Relaxed structures from a DFT study of chd adsorbed on Mo(110) precovered with 10.7 H per nm²

They can include metastable forms and reference structures, such as a clean host or a free molecule. Learned potentials proposed many of the starting structures, and made any amorphous part.

A slab (C6H20Mo64), relaxed in rev-vdW-DF2 with the first 32 atoms held:
90
Lattice="10.9074 0 0 -3.6358 10.2836 0 0 0 25" pbc="T T F"
Mo 0 0 6
Mo 2.727 0 6
Mo 5.454 0 6
Mo 8.181 0 6
Mo -0.909 2.571 6
Mo 1.818 2.571 6
Mo 4.545 2.571 6
Mo 7.272 2.571 6
Mo -1.818 5.142 6
Mo 0.909 5.142 6
Mo 3.636 5.142 6
Mo 6.363 5.142 6
Mo -2.727 7.713 6
Mo 0 7.713 6
Mo 2.727 7.713 6
Mo 5.454 7.713 6
Mo 0.909 1.285 8.226
Mo 3.636 1.285 8.226
Mo 6.363 1.285 8.226
Mo 9.089 1.285 8.226
Mo 0 3.856 8.226
Mo 2.727 3.856 8.226
Mo 5.454 3.856 8.226
Mo 8.181 3.856 8.226
Mo -0.909 6.427 8.226
Mo 1.818 6.427 8.226
Mo 4.545 6.427 8.226
Mo 7.272 6.427 8.226
Mo -1.818 8.998 8.226
Mo 0.909 8.998 8.226
Mo 3.636 8.998 8.226
Mo 6.363 8.998 8.226
Mo -0.893 2.578 10.441
Mo 10.888 0.013 10.489
Mo 1.833 2.563 10.461
Mo 4.562 2.553 10.463
Mo 7.301 2.55 10.485
Mo -1.815 5.136 10.462
Mo 0.919 5.145 10.455
Mo 3.636 5.139 10.461
Mo 6.376 5.13 10.463
Mo 0.004 7.709 10.458
Mo 2.731 7.713 10.466
Mo 5.47 7.702 10.455
Mo 8.181 7.704 10.456
Mo -0.905 10.28 10.454
Mo 1.817 10.281 10.456
Mo 4.542 10.279 10.452
Mo 0.947 1.251 12.62
Mo 0.054 3.811 12.599
Mo 2.759 3.837 12.628
Mo 5.492 3.83 12.637
Mo -0.868 6.423 12.648
Mo 3.65 8.944 12.57
Mo -1.807 8.976 12.644
Mo 0.937 8.968 12.65
Mo 6.374 8.974 12.642
Mo 6.43 1.242 12.683
Mo 3.666 1.28 12.663
Mo 8.241 3.82 12.655
Mo 1.849 6.384 12.683
Mo 4.573 6.368 12.663
Mo 7.311 6.399 12.66
Mo 9.133 1.242 12.832
H 2.223 0.352 13.726
H 4.949 0.355 13.744
H 4.035 2.935 13.742
H 6.737 2.943 13.703
H 0.407 5.527 13.745
H 8.618 5.53 13.735
H 4.905 8.023 13.697
H -0.527 8.084 13.745
H 2.202 8.058 13.741
H 7.653 8.073 13.744
H 3.113 5.5 13.784
H 5.864 5.48 13.754
C 9.7 2.804 14.625
C 10.316 1.47 14.685
H -0.401 3.582 14.723
C 9.429 0.344 14.82
C 8.01 0.698 14.874
H 0.498 1.361 14.88
H 3.724 10.109 15.032
H 6.183 9.631 15.081
H 7.994 3.965 15.372
C 8.586 3.075 15.648
H 6.615 2.14 15.722
C 7.671 1.85 15.83
H 9.071 3.335 16.607
H 7.779 1.458 16.858

A slab (C6H20Mo64), relaxed in rev-vdW-DF2 with the first 32 atoms held:
90
Lattice="10.9074 0 0 -3.6358 10.2836 0 0 0 25" pbc="T T F"
Mo 0 0 6
Mo 2.727 0 6
Mo 5.454 0 6
Mo 8.181 0 6
Mo -0.909 2.571 6
Mo 1.818 2.571 6
Mo 4.545 2.571 6
Mo 7.272 2.571 6
Mo -1.818 5.142 6
Mo 0.909 5.142 6
Mo 3.636 5.142 6
Mo 6.363 5.142 6
Mo -2.727 7.713 6
Mo 0 7.713 6
Mo 2.727 7.713 6
Mo 5.454 7.713 6
Mo 0.909 1.285 8.226
Mo 3.636 1.285 8.226
Mo 6.363 1.285 8.226
Mo 9.089 1.285 8.226
Mo 0 3.856 8.226
Mo 2.727 3.856 8.226
Mo 5.454 3.856 8.226
Mo 8.181 3.856 8.226
Mo -0.909 6.427 8.226
Mo 1.818 6.427 8.226
Mo 4.545 6.427 8.226
Mo 7.272 6.427 8.226
Mo -1.818 8.998 8.226
Mo 0.909 8.998 8.226
Mo 3.636 8.998 8.226
Mo 6.363 8.998 8.226
Mo 0.006 0.006 10.445
Mo 5.447 7.696 10.449
Mo 2.732 0 10.457
Mo 5.456 0.004 10.46
Mo 1.812 2.576 10.463
Mo 4.541 2.576 10.454
Mo 7.269 2.574 10.461
Mo 9.979 2.579 10.458
Mo 0.899 5.146 10.458
Mo 3.624 5.143 10.466
Mo 6.363 5.148 10.465
Mo 9.066 5.156 10.462
Mo -0.018 7.735 10.46
Mo 2.714 7.724 10.464
Mo 8.151 7.734 10.478
Mo 4.563 10.269 10.486
Mo 3.619 1.333 12.649
Mo 9.078 1.306 12.641
Mo 0.9 1.365 12.559
Mo 4.491 6.441 12.599
Mo -0.979 6.487 12.62
Mo 3.62 9.04 12.639
Mo 6.359 1.299 12.656
Mo 5.398 3.847 12.653
Mo -0.025 3.932 12.66
Mo 2.695 3.894 12.69
Mo 8.134 3.888 12.652
Mo 1.747 6.437 12.651
Mo 7.227 6.483 12.689
Mo -1.878 9.02 12.668
Mo 0.834 9.027 12.665
Mo 6.354 9.058 12.796
H 3.155 7.344 13.649
H 2.343 2.224 13.745
H -0.377 2.276 13.672
H -1.323 4.818 13.747
H 6.806 4.754 13.712
H 0.469 7.356 13.748
H 2.332 9.918 13.736
H -0.426 9.956 13.741
H 5.09 2.186 13.772
H 7.817 2.21 13.752
H 4.139 4.729 13.768
H 1.431 4.778 13.803
C 5.909 7.437 14.625
H 7.913 6.465 14.713
H 5.133 6.666 14.817
C 5.335 8.784 14.768
C -3.251 9.552 14.765
C 6.223 9.905 14.819
H 1.019 0.148 14.962
H 4.27 8.899 15.03
H 9.499 0.604 15.154
C 7.219 7.117 15.336
H -1.819 8.166 15.665
C -2.899 8.378 15.694
H 7.03 6.474 16.213
H 7.767 8.676 16.732

A slab (C6H20Mo64), relaxed in rev-vdW-DF2 with the first 32 atoms held:
90
Lattice="10.9074 0 0 -3.6358 10.2836 0 0 0 25" pbc="T T F"
Mo 0 0 6
Mo 2.727 0 6
Mo 5.454 0 6
Mo 8.181 0 6
Mo -0.909 2.571 6
Mo 1.818 2.571 6
Mo 4.545 2.571 6
Mo 7.272 2.571 6
Mo -1.818 5.142 6
Mo 0.909 5.142 6
Mo 3.636 5.142 6
Mo 6.363 5.142 6
Mo -2.727 7.713 6
Mo 0 7.713 6
Mo 2.727 7.713 6
Mo 5.454 7.713 6
Mo 0.909 1.285 8.226
Mo 3.636 1.285 8.226
Mo 6.363 1.285 8.226
Mo 9.089 1.285 8.226
Mo 0 3.856 8.226
Mo 2.727 3.856 8.226
Mo 5.454 3.856 8.226
Mo 8.181 3.856 8.226
Mo -0.909 6.427 8.226
Mo 1.818 6.427 8.226
Mo 4.545 6.427 8.226
Mo 7.272 6.427 8.226
Mo -1.818 8.998 8.226
Mo 0.909 8.998 8.226
Mo 3.636 8.998 8.226
Mo 6.363 8.998 8.226
Mo -0.912 2.577 10.45
Mo -2.713 7.721 10.447
Mo -3.618 10.28 10.447
Mo 1.826 2.561 10.454
Mo 4.552 2.557 10.456
Mo 7.261 2.571 10.455
Mo 0.911 5.137 10.458
Mo 3.659 5.122 10.47
Mo 6.378 5.132 10.465
Mo 9.074 5.155 10.48
Mo 0.003 7.706 10.467
Mo 2.741 7.698 10.464
Mo 5.478 7.697 10.466
Mo -0.899 10.28 10.451
Mo 1.827 10.282 10.47
Mo 4.549 10.281 10.454
Mo 3.651 1.222 12.645
Mo 6.399 1.24 12.642
Mo 9.11 1.262 12.586
Mo 2.759 3.817 12.622
Mo 0.016 3.86 12.601
Mo -0.867 6.408 12.633
Mo -1.749 8.992 12.644
Mo 6.424 8.978 12.619
Mo 0.91 1.289 12.664
Mo 5.526 3.844 12.724
Mo 8.205 3.797 12.68
Mo 1.874 6.405 12.658
Mo 4.613 6.41 12.672
Mo 0.962 8.961 12.676
Mo 3.675 8.957 12.653
Mo 7.31 6.377 12.768
H 4.032 2.832 13.644
H 7.691 0.342 13.718
H 10.366 0.389 13.725
H 1.268 2.956 13.731
H 0.397 5.492 13.732
H 3.125 5.48 13.742
H 4.984 8.12 13.74
H 7.743 8.137 13.668
H 2.185 0.384 13.765
H 4.927 0.357 13.764
H -0.499 8.082 13.756
H 2.229 8.065 13.781
H 9.018 3.565 14.427
C 6.731 3.266 14.724
C 5.942 5.62 14.747
C 5.641 4.206 14.9
H 6.488 2.232 15.017
C 7.314 6.074 14.987
H 5.122 6.302 15.041
C 8.119 3.686 15.18
H 4.732 3.91 15.427
H 7.369 7.087 15.401
C 8.18 5.096 15.757
H -1.68 5.442 15.776
H 8.489 2.936 15.902
H 7.834 5.051 16.811

A slab (C6H20Mo64), relaxed in rev-vdW-DF2 with the first 32 atoms held:
90
Lattice="10.9074 0 0 -3.6358 10.2836 0 0 0 25" pbc="T T F"
Mo 0 0 6
Mo 2.727 0 6
Mo 5.454 0 6
Mo 8.181 0 6
Mo -0.909 2.571 6
Mo 1.818 2.571 6
Mo 4.545 2.571 6
Mo 7.272 2.571 6
Mo -1.818 5.142 6
Mo 0.909 5.142 6
Mo 3.636 5.142 6
Mo 6.363 5.142 6
Mo -2.727 7.713 6
Mo 0 7.713 6
Mo 2.727 7.713 6
Mo 5.454 7.713 6
Mo 0.909 1.285 8.226
Mo 3.636 1.285 8.226
Mo 6.363 1.285 8.226
Mo 9.089 1.285 8.226
Mo 0 3.856 8.226
Mo 2.727 3.856 8.226
Mo 5.454 3.856 8.226
Mo 8.181 3.856 8.226
Mo -0.909 6.427 8.226
Mo 1.818 6.427 8.226
Mo 4.545 6.427 8.226
Mo 7.272 6.427 8.226
Mo -1.818 8.998 8.226
Mo 0.909 8.998 8.226
Mo 3.636 8.998 8.226
Mo 6.363 8.998 8.226
Mo 0.002 0.011 10.447
Mo 5.442 7.708 10.447
Mo 2.726 0.001 10.455
Mo 1.812 2.575 10.469
Mo 4.54 2.574 10.46
Mo 7.27 2.575 10.457
Mo 9.982 2.578 10.459
Mo 0.902 5.146 10.453
Mo 3.633 5.145 10.467
Mo 6.361 5.141 10.456
Mo 9.073 5.153 10.465
Mo -0.017 7.729 10.457
Mo 2.712 7.726 10.455
Mo 8.15 7.735 10.481
Mo 1.814 10.281 10.463
Mo 4.565 10.271 10.492
Mo 0.886 1.327 12.58
Mo 6.348 1.308 12.649
Mo 9.056 1.302 12.648
Mo 1.717 6.449 12.636
Mo 4.495 6.434 12.579
Mo -0.935 6.452 12.613
Mo 0.874 9.007 12.638
Mo 3.615 1.325 12.651
Mo -0.029 3.935 12.658
Mo 2.694 3.881 12.689
Mo 5.412 3.867 12.655
Mo 8.131 3.887 12.665
Mo 7.201 6.474 12.665
Mo -1.857 9.024 12.67
Mo 3.602 9.025 12.66
Mo 6.329 9.03 12.832
H -0.394 2.291 13.652
H -1.329 4.81 13.743
H 6.846 4.782 13.75
H -2.183 7.333 13.694
H 3.152 7.329 13.653
H -0.391 9.931 13.737
H 2.318 9.931 13.735
H 2.351 2.224 13.751
H 5.071 2.2 13.753
H 7.792 2.208 13.755
H 1.434 4.782 13.8
H 4.138 4.76 13.754
C 5.985 7.619 14.766
C 5.267 8.899 14.764
C -3.366 9.832 14.758
C 6.095 10.075 14.763
H 0.837 0.494 14.865
H 5.288 6.767 14.881
H 9.297 0.782 14.997
H 4.189 8.974 14.999
H 7.745 6.618 15.586
H -1.824 8.513 15.566
C 7.144 7.522 15.77
C -2.874 8.779 15.761
H 6.695 7.388 16.771
H -2.886 9.253 16.761

A slab (C6H20Mo64), relaxed in rev-vdW-DF2 with the first 32 atoms held:
90
Lattice="10.9074 0 0 -3.6358 10.2836 0 0 0 25" pbc="T T F"
Mo 0 0 6
Mo 2.727 0 6
Mo 5.454 0 6
Mo 8.181 0 6
Mo -0.909 2.571 6
Mo 1.818 2.571 6
Mo 4.545 2.571 6
Mo 7.272 2.571 6
Mo -1.818 5.142 6
Mo 0.909 5.142 6
Mo 3.636 5.142 6
Mo 6.363 5.142 6
Mo -2.727 7.713 6
Mo 0 7.713 6
Mo 2.727 7.713 6
Mo 5.454 7.713 6
Mo 0.909 1.285 8.226
Mo 3.636 1.285 8.226
Mo 6.363 1.285 8.226
Mo 9.089 1.285 8.226
Mo 0 3.856 8.226
Mo 2.727 3.856 8.226
Mo 5.454 3.856 8.226
Mo 8.181 3.856 8.226
Mo -0.909 6.427 8.226
Mo 1.818 6.427 8.226
Mo 4.545 6.427 8.226
Mo 7.272 6.427 8.226
Mo -1.818 8.998 8.226
Mo 0.909 8.998 8.226
Mo 3.636 8.998 8.226
Mo 6.363 8.998 8.226
Mo -0.909 2.57 10.45
Mo 1.817 2.572 10.463
Mo 4.55 2.574 10.451
Mo 7.287 2.567 10.46
Mo 0.911 5.138 10.461
Mo 3.634 5.127 10.457
Mo 6.375 5.142 10.453
Mo 9.077 5.146 10.472
Mo -2.732 7.733 10.486
Mo -0.004 7.72 10.467
Mo 2.729 7.704 10.462
Mo 5.464 7.691 10.454
Mo -3.619 10.279 10.456
Mo -0.892 10.281 10.455
Mo 1.83 10.269 10.452
Mo 4.578 10.251 10.484
Mo 6.394 1.231 12.635
Mo 0.953 1.319 12.56
Mo 3.705 1.304 12.641
Mo 9.158 1.28 12.642
Mo 8.2 3.837 12.631
Mo -0.889 6.438 12.615
Mo 4.576 6.39 12.584
Mo 5.474 3.764 12.652
Mo 0.01 3.877 12.664
Mo 2.768 3.864 12.692
Mo 1.851 6.42 12.655
Mo 7.283 6.448 12.693
Mo -1.824 8.994 12.685
Mo 0.929 8.972 12.669
Mo 3.683 8.995 12.664
Mo 6.435 9.02 12.835
H 2.308 0.426 13.612
H 6.802 4.832 13.604
H 4.94 0.358 13.746
H 7.638 0.392 13.745
H 6.703 2.787 13.728
H 1.307 2.965 13.735
H 0.363 5.524 13.743
H 4.005 2.983 13.819
H 9.474 2.956 13.759
H 3.103 5.525 13.772
H -0.527 8.089 13.761
H 2.22 8.073 13.755
H 7.964 6.335 14.6
C 5.887 7.237 14.58
H 5.095 6.468 14.757
C 5.326 8.591 14.751
C -3.272 9.32 14.919
C 6.223 9.699 14.921
H 4.258 8.687 15.016
H -2.611 10.163 15.145
H 9.495 0.39 15.264
C 7.189 6.869 15.274
H -1.9 7.895 15.836
C 7.927 8.096 15.791
H 7.024 6.095 16.042
H 7.588 8.316 16.822
